Relaxed structures from a DFT study of B at the coincidence interface of Ir(111) with Ti-terminated TiN(111)

They can include metastable forms and reference structures, such as a clean host or a free molecule. Learned potentials proposed many of the starting structures, and made any amorphous part.

A periodic cell (BIr96N39Ti52), relaxed in r2SCAN with the first 42 atoms held:
188
Lattice="10.8748 0 0 -5.4374 9.4178 0 5.4374 -3.1393 22.7769" pbc="T T T"
N 8.325 -2.415 18.509
N 11.258 -1.698 18.538
N 14.237 -1.001 18.509
N 6.295 -0.256 18.518
N 9.211 0.513 18.538
N 12.149 1.181 18.538
N 10.056 3.412 18.509
N 2.066 4.091 18.518
N 7.945 5.579 18.518
N -0.002 6.277 18.484
N 4.222 1.892 18.575
N 7.121 2.71 18.575
N 4.963 4.812 18.575
Ti 12.946 -2.128 19.702
Ti 5.066 -1.48 19.694
Ti 7.995 -0.733 19.702
Ti 10.873 -0.001 19.678
Ti 2.955 0.66 19.691
Ti 5.984 1.402 19.691
Ti 8.822 2.229 19.691
Ti 11.678 2.857 19.702
Ti 3.658 3.531 19.691
Ti 6.664 4.481 19.691
Ti 9.62 5.127 19.694
Ti 1.621 5.767 19.694
Ti 4.53 6.526 19.691
Ir 9.544 -0.803 21.832
Ir 12.232 -0.751 21.832
Ir 10.843 1.551 21.832
Ir -0.002 6.277 21.841
Ir 4.015 -0.765 21.875
Ir 6.721 -0.771 21.879
Ir 8.104 1.493 21.891
Ir 2.676 1.65 21.891
Ir 9.526 3.86 21.875
Ir 1.407 3.979 21.879
Ir 8.178 6.206 21.879
Ir 2.766 6.319 21.875
Ir 5.526 6.272 21.891
Ir 5.365 1.597 22.014
Ir 6.806 3.848 22.014
Ir 4.136 3.97 22.014
Ir -0.02 1.559 1.372
Ir 2.708 1.57 1.36
Ir 5.467 1.571 1.359
Ir 8.167 1.556 1.356
Ir -1.402 3.921 1.395
Ir 1.324 3.898 1.393
Ir 4.072 3.903 1.36
Ir 6.788 3.942 1.355
Ir 2.746 6.242 1.398
Ir -2.718 6.323 1.393
Ir 0.005 6.278 1.437
Ir 5.451 6.29 1.361
Ir 1.406 8.612 1.394
Ir 4.103 8.62 1.372
Ir -4.072 8.659 1.37
Ir -1.333 8.671 1.398
Ir 1.361 0.795 3.573
Ir 4.096 0.804 3.583
Ir 6.815 0.785 3.583
Ir 9.519 0.775 3.579
Ir -0.011 3.135 3.587
Ir 2.726 3.141 3.579
Ir 5.449 3.143 3.579
Ir 8.149 3.135 3.591
Ir -1.36 5.498 3.6
Ir 1.374 5.484 3.599
Ir 4.1 5.484 3.587
Ir 6.804 5.497 3.583
Ir 2.746 7.835 3.589
Ir 5.453 7.847 3.574
Ir -2.707 7.866 3.582
Ir 0.02 7.859 3.597
Ir 2.737 0.006 5.77
Ir 5.475 0.019 5.794
Ir 8.185 0.004 5.801
Ir 10.886 0.006 5.794
Ir 1.358 2.342 5.784
Ir 4.108 2.35 5.794
Ir 6.816 2.364 5.808
Ir 9.518 2.356 5.793
Ir 0.004 4.704 5.784
Ir 2.734 4.694 5.797
Ir 5.446 4.71 5.806
Ir 8.152 4.714 5.794
Ir -1.35 7.074 5.785
Ir 1.391 7.064 5.788
Ir 4.095 7.06 5.801
Ir 6.807 7.069 5.786
Ir 4.188 -0.8 7.965
Ir 6.859 -0.776 8.003
Ir 9.539 -0.799 8.039
Ir 12.182 -0.815 7.972
Ir 5.493 1.59 8.023
Ir 8.165 1.582 8.038
Ir 10.844 1.581 8.027
Ir 2.738 1.667 7.957
Ir 1.345 3.899 7.984
Ir 4.105 3.909 8.023
Ir 6.793 3.936 8.029
Ir 9.495 3.94 7.996
Ir 2.749 6.24 7.994
Ir 0.026 6.279 7.952
Ir 5.454 6.261 8.037
Ir 8.158 6.279 7.981
B 2.726 0.05 9.2
Ir -1.318 5.547 10.145
Ir 1.34 5.452 10.152
Ir 0.129 7.806 10.187
Ir 6.886 0.78 10.318
Ir 9.537 0.752 10.347
Ir -0.06 3.148 10.287
Ir 2.696 3.141 10.301
Ir 8.16 3.216 10.307
Ir 4.076 5.45 10.303
Ir 6.834 5.567 10.321
Ir 2.793 7.771 10.297
Ir 5.462 3.138 10.354
Ir -2.59 7.81 10.407
Ir 5.477 7.857 10.384
Ir 4.241 0.799 10.456
Ir 1.287 0.87 10.482
Ti 4.864 -1.396 12.505
Ti 7.896 -0.671 12.5
Ti 10.858 -0.015 12.54
Ti 5.82 1.47 12.544
Ti 8.786 2.12 12.485
Ti 0.895 2.885 12.517
Ti 3.814 3.638 12.495
Ti 6.68 4.286 12.496
Ti 9.618 4.941 12.493
Ti 1.754 5.876 12.495
Ti 4.611 6.556 12.501
Ti 2.876 0.726 12.559
Ti 7.443 7.209 12.572
N 0.452 4.605 13.609
N 9.171 6.706 13.63
N 1.202 7.516 13.621
N 9.574 -1.19 13.665
N 12.518 -0.511 13.693
N 4.575 0.252 13.708
N 7.508 0.99 13.694
N 10.473 1.695 13.661
N 2.54 2.414 13.69
N 5.428 3.135 13.714
N 8.352 3.834 13.673
N 3.351 5.319 13.667
N 6.233 5.993 13.696
Ti 2.092 4.108 14.849
Ti -0.014 6.273 14.812
Ti 11.262 -1.699 14.894
Ti 3.324 -0.984 14.883
Ti 6.255 -0.242 14.861
Ti 9.185 0.498 14.878
Ti 12.129 1.195 14.889
Ti 4.181 1.927 14.889
Ti 7.107 2.666 14.869
Ti 10.043 3.375 14.855
Ti 4.998 4.823 14.868
Ti 7.931 5.531 14.861
Ti 2.911 7.013 14.862
N 12.948 -2.191 16.102
N 5.011 -1.459 16.086
N 7.934 -0.716 16.095
N 10.862 -0.001 16.106
N 2.927 0.711 16.116
N 5.856 1.451 16.123
N 8.786 2.185 16.105
N 11.717 2.899 16.094
N 3.757 3.617 16.12
N 6.678 4.343 16.12
N 9.617 5.068 16.079
N 1.661 5.797 16.078
N 4.572 6.515 16.108
Ti 6.681 -1.929 17.329
Ti 9.6 -1.201 17.323
Ti 12.542 -0.501 17.327
Ti 7.539 0.976 17.337
Ti 10.466 1.696 17.321
Ti 2.505 2.397 17.339
Ti 8.365 3.874 17.344
Ti 0.423 4.587 17.327
Ti 3.33 5.304 17.344
Ti 6.252 6.041 17.338
Ti 9.195 6.748 17.332
Ti 4.608 0.231 17.352
Ti 5.435 3.139 17.383

A periodic cell (BIr96N39Ti52), relaxed in r2SCAN with the first 42 atoms held:
188
Lattice="10.8748 0 0 -5.4374 9.4178 0 5.4374 -3.1393 22.7769" pbc="T T T"
N 8.325 -2.415 18.509
N 11.258 -1.698 18.538
N 14.237 -1.001 18.509
N 6.295 -0.256 18.518
N 9.211 0.513 18.538
N 12.149 1.181 18.538
N 10.056 3.412 18.509
N 2.066 4.091 18.518
N 7.945 5.579 18.518
N -0.002 6.277 18.484
N 4.222 1.892 18.575
N 7.121 2.71 18.575
N 4.963 4.812 18.575
Ti 12.946 -2.128 19.702
Ti 5.066 -1.48 19.694
Ti 7.995 -0.733 19.702
Ti 10.873 -0.001 19.678
Ti 2.955 0.66 19.691
Ti 5.984 1.402 19.691
Ti 8.822 2.229 19.691
Ti 11.678 2.857 19.702
Ti 3.658 3.531 19.691
Ti 6.664 4.481 19.691
Ti 9.62 5.127 19.694
Ti 1.621 5.767 19.694
Ti 4.53 6.526 19.691
Ir 9.544 -0.803 21.832
Ir 12.232 -0.751 21.832
Ir 10.843 1.551 21.832
Ir -0.002 6.277 21.841
Ir 4.015 -0.765 21.875
Ir 6.721 -0.771 21.879
Ir 8.104 1.493 21.891
Ir 2.676 1.65 21.891
Ir 9.526 3.86 21.875
Ir 1.407 3.979 21.879
Ir 8.178 6.206 21.879
Ir 2.766 6.319 21.875
Ir 5.526 6.272 21.891
Ir 5.365 1.597 22.014
Ir 6.806 3.848 22.014
Ir 4.136 3.97 22.014
Ir -0.017 1.56 1.368
Ir 2.708 1.571 1.36
Ir 5.467 1.571 1.36
Ir 8.17 1.557 1.361
Ir -1.398 3.922 1.395
Ir 1.323 3.896 1.389
Ir 4.071 3.903 1.36
Ir 6.788 3.945 1.36
Ir 2.746 6.241 1.398
Ir -2.718 6.325 1.395
Ir 0.005 6.277 1.435
Ir 5.45 6.292 1.361
Ir 1.406 8.613 1.393
Ir 4.104 8.621 1.373
Ir -4.072 8.659 1.373
Ir -1.332 8.671 1.397
Ir 1.365 0.792 3.58
Ir 4.09 0.805 3.583
Ir 6.815 0.788 3.582
Ir 9.525 0.777 3.58
Ir -0.011 3.133 3.595
Ir 2.725 3.141 3.582
Ir 5.447 3.144 3.579
Ir 8.152 3.14 3.586
Ir -1.363 5.5 3.598
Ir 1.374 5.481 3.595
Ir 4.101 5.484 3.587
Ir 6.804 5.501 3.586
Ir 2.749 7.836 3.584
Ir 5.456 7.849 3.581
Ir -2.709 7.87 3.584
Ir 0.019 7.856 3.594
Ir 2.734 0.012 5.797
Ir 5.471 0.01 5.771
Ir 8.19 0.013 5.793
Ir 10.891 0.002 5.806
Ir 1.365 2.343 5.79
Ir 4.086 2.351 5.797
Ir 6.822 2.365 5.796
Ir 9.527 2.358 5.799
Ir 0.004 4.699 5.783
Ir 2.733 4.693 5.794
Ir 5.445 4.715 5.805
Ir 8.153 4.725 5.796
Ir -1.344 7.076 5.784
Ir 1.383 7.056 5.777
Ir 4.1 7.064 5.802
Ir 6.799 7.077 5.799
Ir 6.94 -0.843 7.95
Ir 0.025 6.253 7.947
Ir 4.061 -0.799 7.956
Ir 9.565 -0.795 8.043
Ir 12.265 -0.759 8.04
Ir 2.721 1.592 8.022
Ir 8.189 1.599 8.015
Ir 10.87 1.57 8.041
Ir 5.468 1.671 7.964
Ir 1.353 3.891 7.986
Ir 4.091 3.912 8.018
Ir 6.802 3.947 8.019
Ir 9.492 3.947 8
Ir 2.75 6.229 7.995
Ir 5.456 6.272 8.032
Ir 8.158 6.314 7.994
B 5.534 0.011 9.174
Ir 1.348 5.446 10.143
Ir -1.343 5.564 10.152
Ir 9.551 0.758 10.341
Ir 2.685 3.13 10.287
Ir -0.063 3.157 10.293
Ir 8.157 3.222 10.3
Ir 4.061 5.45 10.298
Ir 6.825 5.569 10.318
Ir 0.13 7.731 10.337
Ir 2.827 7.763 10.306
Ir -2.653 7.92 10.313
Ir 1.375 0.82 10.379
Ir 4.106 0.87 10.428
Ir 5.468 3.18 10.353
Ir 5.508 7.884 10.365
Ir 6.946 0.825 10.453
Ti 7.893 -0.67 12.507
Ti 10.858 -0.009 12.516
Ti 8.788 2.125 12.498
Ti 0.893 2.875 12.501
Ti 3.806 3.638 12.491
Ti 6.682 4.289 12.498
Ti 9.628 4.937 12.492
Ti 1.743 5.886 12.498
Ti 4.615 6.555 12.489
Ti 7.472 7.188 12.506
Ti 4.874 -1.413 12.572
Ti 2.853 0.702 12.561
Ti 5.789 1.478 12.55
N 0.457 4.597 13.61
N 9.168 6.695 13.634
N 9.583 -1.187 13.655
N 12.512 -0.527 13.675
N 4.567 0.254 13.712
N 7.502 0.994 13.707
N 10.474 1.692 13.656
N 2.537 2.409 13.685
N 5.421 3.14 13.717
N 8.354 3.835 13.672
N 3.35 5.323 13.661
N 6.24 6.001 13.68
N 1.206 7.518 13.651
Ti 2.092 4.107 14.844
Ti -0.012 6.265 14.826
Ti 11.266 -1.7 14.877
Ti 3.313 -0.986 14.89
Ti 6.257 -0.234 14.872
Ti 9.191 0.497 14.877
Ti 12.12 1.197 14.887
Ti 4.174 1.93 14.892
Ti 7.105 2.667 14.872
Ti 10.043 3.373 14.854
Ti 4.997 4.825 14.862
Ti 7.931 5.534 14.852
Ti 2.919 7.014 14.866
N 12.944 -2.195 16.099
N 5.007 -1.459 16.091
N 7.937 -0.715 16.097
N 10.864 -0.005 16.102
N 2.922 0.71 16.114
N 5.853 1.454 16.127
N 8.786 2.185 16.105
N 11.717 2.897 16.092
N 3.756 3.62 16.119
N 6.677 4.345 16.118
N 9.615 5.065 16.081
N 1.664 5.795 16.079
N 4.576 6.516 16.105
Ti 6.681 -1.929 17.331
Ti 9.602 -1.2 17.322
Ti 12.542 -0.501 17.323
Ti 7.54 0.978 17.338
Ti 10.466 1.695 17.32
Ti 2.505 2.395 17.337
Ti 8.364 3.876 17.346
Ti 0.424 4.585 17.327
Ti 3.329 5.304 17.343
Ti 6.251 6.041 17.334
Ti 9.195 6.748 17.334
Ti 4.607 0.23 17.353
Ti 5.435 3.139 17.384

A periodic cell (BIr95N39Ti52), relaxed in r2SCAN with the first 42 atoms held:
187
Lattice="10.8748 0 0 -5.4374 9.4178 0 5.4374 -3.1393 22.7769" pbc="T T T"
N 8.325 -2.415 18.509
N 11.258 -1.698 18.538
N 14.237 -1.001 18.509
N 6.295 -0.256 18.518
N 9.211 0.513 18.538
N 12.149 1.181 18.538
N 10.056 3.412 18.509
N 2.066 4.091 18.518
N 7.945 5.579 18.518
N -0.002 6.277 18.484
N 4.222 1.892 18.575
N 7.121 2.71 18.575
N 4.963 4.812 18.575
Ti 12.946 -2.128 19.702
Ti 5.066 -1.48 19.694
Ti 7.995 -0.733 19.702
Ti 10.873 -0.001 19.678
Ti 2.955 0.66 19.691
Ti 5.984 1.402 19.691
Ti 8.822 2.229 19.691
Ti 11.678 2.857 19.702
Ti 3.658 3.531 19.691
Ti 6.664 4.481 19.691
Ti 9.62 5.127 19.694
Ti 1.621 5.767 19.694
Ti 4.53 6.526 19.691
Ir 9.544 -0.803 21.832
Ir 12.232 -0.751 21.832
Ir 10.843 1.551 21.832
Ir -0.002 6.277 21.841
Ir 4.015 -0.765 21.875
Ir 6.721 -0.771 21.879
Ir 8.104 1.493 21.891
Ir 2.676 1.65 21.891
Ir 9.526 3.86 21.875
Ir 1.407 3.979 21.879
Ir 8.178 6.206 21.879
Ir 2.766 6.319 21.875
Ir 5.526 6.272 21.891
Ir 5.365 1.597 22.014
Ir 6.806 3.848 22.014
Ir 4.136 3.97 22.014
Ir -0.007 1.57 1.383
Ir 2.716 1.581 1.367
Ir 5.475 1.581 1.367
Ir 8.178 1.567 1.369
Ir -1.389 3.933 1.41
Ir 1.335 3.909 1.401
Ir 4.08 3.913 1.369
Ir 6.796 3.954 1.367
Ir -2.709 6.333 1.405
Ir 0.015 6.289 1.444
Ir 2.753 6.254 1.407
Ir 5.459 6.302 1.373
Ir 1.415 8.623 1.399
Ir 4.113 8.633 1.384
Ir -4.061 8.669 1.392
Ir -1.323 8.681 1.407
Ir 1.382 0.825 3.61
Ir 4.108 0.821 3.601
Ir 6.824 0.804 3.598
Ir 9.536 0.801 3.594
Ir 0.004 3.155 3.606
Ir 2.742 3.158 3.595
Ir 5.46 3.159 3.594
Ir 8.164 3.154 3.603
Ir -1.347 5.515 3.614
Ir 1.387 5.498 3.616
Ir 4.114 5.5 3.596
Ir 6.821 5.514 3.597
Ir -2.69 7.89 3.605
Ir 0.034 7.877 3.608
Ir 2.76 7.857 3.599
Ir 5.474 7.87 3.596
Ir 2.754 0.029 5.818
Ir 5.491 0.028 5.821
Ir 8.208 0.029 5.814
Ir 10.915 0.032 5.818
Ir 1.39 2.383 5.83
Ir 4.112 2.373 5.822
Ir 6.833 2.39 5.82
Ir 9.548 2.388 5.821
Ir 0.029 4.74 5.823
Ir 2.749 4.722 5.819
Ir 5.46 4.735 5.825
Ir 8.175 4.749 5.819
Ir -1.332 7.11 5.797
Ir 1.407 7.089 5.795
Ir 4.125 7.101 5.796
Ir 6.822 7.101 5.814
Ir 9.586 -0.761 8.03
Ir 4.148 -0.721 8.018
Ir 6.879 -0.735 8.004
Ir 2.767 1.601 8.047
Ir 5.502 1.604 8.036
Ir 8.194 1.614 8.042
Ir 4.114 3.915 8.048
Ir 6.823 3.962 8.027
Ir 9.53 3.982 8.035
Ir 2.809 6.236 8.013
Ir 0.047 6.282 8.015
Ir 5.479 6.294 8.04
Ir 8.196 6.346 8.004
Ir 12.29 -0.738 8.052
Ir 10.894 1.609 8.051
Ir 1.378 3.929 8.063
B 1.47 6.403 9.565
Ir -1.327 5.595 10.216
Ir 0.125 7.87 10.228
Ir 4.169 0.833 10.318
Ir 6.909 0.82 10.324
Ir 9.572 0.811 10.342
Ir -0.03 3.199 10.298
Ir 2.704 3.15 10.303
Ir 8.186 3.262 10.321
Ir 4.102 5.457 10.291
Ir 6.851 5.597 10.315
Ir 2.857 7.811 10.323
Ir 5.515 7.894 10.345
Ir -2.601 7.955 10.319
Ir 1.373 0.845 10.362
Ir 5.481 3.164 10.353
Ti 1.706 5.816 12.288
Ti 4.873 -1.463 12.53
Ti 7.862 -0.688 12.509
Ti 10.854 -0.021 12.508
Ti 2.867 0.701 12.496
Ti 5.781 1.458 12.497
Ti 8.761 2.101 12.486
Ti 0.886 2.85 12.502
Ti 3.787 3.65 12.484
Ti 6.667 4.281 12.496
Ti 9.597 4.9 12.505
Ti 4.587 6.554 12.479
Ti 7.467 7.179 12.499
N 9.561 -1.196 13.643
N 0.436 4.569 13.58
N 3.306 5.325 13.612
N 9.156 6.675 13.629
N 1.198 7.462 13.583
N 12.515 -0.53 13.652
N 4.559 0.226 13.671
N 7.483 0.979 13.687
N 10.457 1.674 13.65
N 2.533 2.394 13.67
N 5.412 3.126 13.699
N 8.329 3.812 13.683
N 6.223 5.995 13.667
Ti 6.24 -0.252 14.845
Ti 2.075 4.104 14.816
Ti -0.009 6.242 14.792
Ti 2.878 6.99 14.815
Ti 11.254 -1.712 14.87
Ti 3.312 -0.994 14.866
Ti 9.179 0.481 14.87
Ti 12.123 1.181 14.872
Ti 4.169 1.912 14.862
Ti 7.088 2.648 14.861
Ti 10.027 3.348 14.856
Ti 4.986 4.82 14.855
Ti 7.916 5.527 14.853
N 12.94 -2.198 16.09
N 5.005 -1.472 16.073
N 7.925 -0.732 16.082
N 10.859 -0.011 16.093
N 2.921 0.701 16.101
N 5.844 1.437 16.111
N 8.776 2.174 16.101
N 11.714 2.889 16.081
N 3.746 3.612 16.102
N 6.663 4.338 16.11
N 9.611 5.057 16.073
N 1.655 5.785 16.056
N 4.562 6.51 16.088
Ti 6.678 -1.933 17.32
Ti 9.598 -1.207 17.314
Ti 12.538 -0.506 17.316
Ti 4.604 0.227 17.343
Ti 7.536 0.972 17.331
Ti 10.464 1.689 17.316
Ti 2.502 2.393 17.327
Ti 8.36 3.871 17.34
Ti 0.419 4.582 17.321
Ti 3.326 5.302 17.331
Ti 6.248 6.038 17.334
Ti 9.194 6.745 17.327
Ti 5.429 3.136 17.375

A slab (BIr96N39Ti52, net moment 8.3 μB), relaxed in r2SCAN with the first 42 atoms held:
188
Lattice="10.8748 0 0 -5.4374 9.4178 0 0 0 33.45" pbc="T T F"
N 9.21 0.513 12.511
N 1.273 1.18 12.511
N 4.221 1.892 12.548
N 7.12 2.71 12.548
N -0.82 3.412 12.482
N 2.065 4.091 12.491
N 4.962 4.812 12.548
N -2.931 5.579 12.491
N -0.003 6.277 12.458
N 2.887 7.002 12.482
N 5.82 7.72 12.511
N -2.076 8.417 12.482
N 0.857 9.162 12.491
Ti 2.953 0.66 13.664
Ti 5.983 1.402 13.664
Ti 8.821 2.228 13.664
Ti 0.802 2.857 13.676
Ti 3.657 3.531 13.664
Ti 6.663 4.481 13.664
Ti -1.256 5.127 13.667
Ti 1.619 5.767 13.667
Ti 4.529 6.525 13.664
Ti -3.367 7.29 13.676
Ti -0.372 7.937 13.667
Ti 2.556 8.684 13.676
Ti 5.435 9.417 13.651
Ir -0.034 1.551 15.805
Ir -1.351 3.859 15.848
Ir -0.003 6.277 15.814
Ir 2.764 6.319 15.848
Ir 4.106 8.614 15.805
Ir -4.081 8.667 15.805
Ir -1.423 8.653 15.848
Ir 8.103 1.493 15.865
Ir 2.675 1.649 15.865
Ir 1.406 3.979 15.853
Ir -2.698 6.206 15.853
Ir 5.525 6.271 15.865
Ir 1.283 8.647 15.853
Ir 5.364 1.596 15.988
Ir 6.804 3.847 15.988
Ir 4.135 3.97 15.988
Ti 2.924 0.724 6.503
Ti 5.852 1.449 6.509
Ti 8.778 2.172 6.503
Ti 0.834 2.896 6.502
Ti 3.762 3.62 6.509
Ti 6.687 4.344 6.509
Ti -1.259 5.067 6.503
Ti 1.672 5.795 6.503
Ti 4.598 6.518 6.503
Ti -3.351 7.243 6.502
Ti -0.424 7.969 6.503
Ti 2.506 8.693 6.502
Ti 5.434 9.417 6.5
N 4.599 0.241 7.615
N 7.526 0.968 7.614
N -0.42 1.69 7.61
N 2.509 2.411 7.615
N 5.434 3.138 7.619
N 8.36 3.863 7.615
N 0.416 4.585 7.61
N 3.343 5.31 7.615
N 6.267 6.034 7.615
N -1.678 6.76 7.61
N 1.252 7.486 7.61
N 4.178 8.21 7.61
N -3.768 8.931 7.61
Ti 9.199 0.485 8.817
Ti 1.254 1.204 8.817
Ti 4.184 1.929 8.829
Ti 7.106 2.66 8.829
Ti -0.843 3.381 8.82
Ti 2.087 4.098 8.818
Ti 5.013 4.824 8.829
Ti -2.935 5.556 8.818
Ti -0.003 6.277 8.812
Ti 2.925 6.998 8.82
Ti 5.849 7.725 8.817
Ti -2.091 8.452 8.82
Ti 0.839 9.177 8.818
N 2.929 0.716 10.066
N 5.856 1.452 10.076
N 8.783 2.179 10.066
N 0.84 2.892 10.06
N 3.763 3.615 10.076
N 6.683 4.346 10.075
N -1.259 5.07 10.054
N 1.67 5.793 10.054
N 4.589 6.518 10.066
N -3.356 7.239 10.06
N -0.421 7.968 10.054
N 2.506 8.7 10.06
N 5.434 9.416 10.063
Ti 4.613 0.233 11.319
Ti 7.543 0.977 11.312
Ti -0.409 1.695 11.296
Ti 2.509 2.392 11.312
Ti 8.36 3.879 11.319
Ti 0.423 4.585 11.309
Ti 3.329 5.301 11.319
Ti 6.251 6.044 11.312
Ti -1.681 6.753 11.309
Ti 1.249 7.492 11.309
Ti 4.168 8.217 11.296
Ti -3.768 8.919 11.296
Ti 5.434 3.138 11.352
Ir 1.344 0.803 18.113
Ir 9.502 0.764 18.114
Ir 0.006 3.153 18.119
Ir -1.342 5.48 18.139
Ir 1.356 5.518 18.139
Ir -2.713 7.833 18.119
Ir -0.024 7.836 18.139
Ir 2.698 7.848 18.12
Ir 5.457 7.849 18.113
Ir 4.034 0.783 18.155
Ir 6.756 0.76 18.151
Ir 5.435 3.138 18.192
Ir 8.175 3.104 18.156
Ir 2.713 3.184 18.15
Ir 4.094 5.53 18.155
Ir 6.834 5.472 18.151
Ir 8.153 0.002 20.342
Ir 10.872 -0.001 20.332
Ir -1.35 2.341 20.344
Ir 1.36 2.353 20.342
Ir 0.008 4.702 20.347
Ir -1.372 7.057 20.347
Ir 1.357 7.074 20.347
Ir 4.082 7.079 20.344
Ir 6.793 7.061 20.343
Ir -2.739 9.414 20.345
Ir 5.416 0 20.353
Ir 6.796 2.346 20.364
Ir 4.069 2.357 20.364
Ir 2.727 4.724 20.353
Ir 5.443 4.713 20.364
Ir 8.163 4.692 20.353
Ir -0.001 1.568 22.577
Ir 2.712 1.567 22.577
Ir 5.435 1.562 22.578
Ir 8.158 1.566 22.576
Ir -1.354 3.923 22.566
Ir 1.352 3.925 22.566
Ir 4.07 3.927 22.579
Ir 6.801 3.926 22.578
Ir -2.717 6.282 22.566
Ir -0.002 6.278 22.576
Ir 2.713 6.285 22.566
Ir 5.435 6.282 22.576
Ir -4.082 8.632 22.578
Ir -1.366 8.627 22.566
Ir 1.359 8.628 22.566
Ir 4.076 8.634 22.577
Ir 1.36 0.785 24.781
Ir 4.085 0.793 24.785
Ir 6.785 0.793 24.784
Ir 9.512 0.785 24.78
Ir 0 3.136 24.783
Ir 2.729 3.144 24.783
Ir 5.436 3.139 24.778
Ir 8.143 3.141 24.784
Ir -1.365 5.489 24.777
Ir 1.363 5.492 24.776
Ir 4.08 5.482 24.784
Ir 6.793 5.48 24.784
Ir -2.724 7.848 24.783
Ir 5.435 7.845 24.78
Ir -0.005 7.853 24.776
Ir 2.718 7.851 24.783
Ir -2.681 4.729 26.946
Ir 0 4.709 26.949
Ir 2.678 4.733 26.946
Ir -1.362 7.062 26.948
Ir 1.356 7.064 26.949
Ir -0.002 9.373 26.946
Ir 0 0 26.952
Ir 3.998 2.311 27.018
Ir 6.874 2.307 27.02
Ir -1.349 2.351 26.956
Ir 1.349 2.355 26.958
Ir 5.436 4.801 27.02
Ir -4.077 7.073 26.957
Ir 4.071 7.074 26.957
Ir -2.726 9.408 26.956
Ir 2.725 9.411 26.956
B 5.436 3.14 28.142
